Relaxed surfaces of Ir6Pt2B8Br2I (P-1)

Miller indices refer to the conventional cell with roughly a = 7.7 Å, b = 7.8 Å, c = 12.2 Å, alpha = 94.9°, beta = 88.3°, gamma = 90.0°. A slab's termination, or an adsorbate's site, needn't be the most stable one. Unless it was free, the lattice is the bulk crystal's, which may come from another functional.

A (001) slab with S added as an adsorbate (B16Br4I2Ir12Pt4S), relaxed in RPBE with the first 23 atoms held:
39
Lattice="-0.0006 7.7722 0 -7.7736 0 0 0 0 23.8228" pbc="T T F"
I -3.275 6.564 5.872
Br -3.247 2.704 6.091
Br -7.135 2.723 6.16
B -7.137 2.698 8.121
B -3.25 2.7 8.065
B -3.252 6.555 8.07
B -7.138 6.566 8.598
Ir -3.25 0.744 8.993
Ir -3.25 4.627 9.043
Ir -5.203 2.691 9.102
Ir -1.297 2.691 9.102
Ir -5.178 6.568 9.148
Ir -1.324 6.568 9.148
Pt -7.137 0.772 9.153
Pt -7.137 4.6 9.188
B -5.061 0.768 10.016
B -1.439 0.768 10.015
B -5.066 4.605 10.07
B -1.436 4.605 10.07
B -5.321 2.691 11.253
B -1.177 2.691 11.253
B -5.326 6.528 11.307
B -1.174 6.528 11.308
Pt -3.237 2.668 12.081
Pt -3.236 6.547 12.109
Ir -1.296 0.728 12.191
Ir -5.175 4.602 12.206
Ir -1.31 4.603 12.21
Ir -5.19 0.729 12.251
Ir -7.133 2.677 12.277
Ir -7.132 6.539 12.33
B -3.198 0.734 13.127
B -3.238 4.594 13.129
B -7.15 0.741 13.212
B -7.128 4.592 13.247
S -4.216 0.702 14.591
Br -3.215 4.583 15.091
Br -7.058 4.584 15.22
I -0.186 0.73 15.287
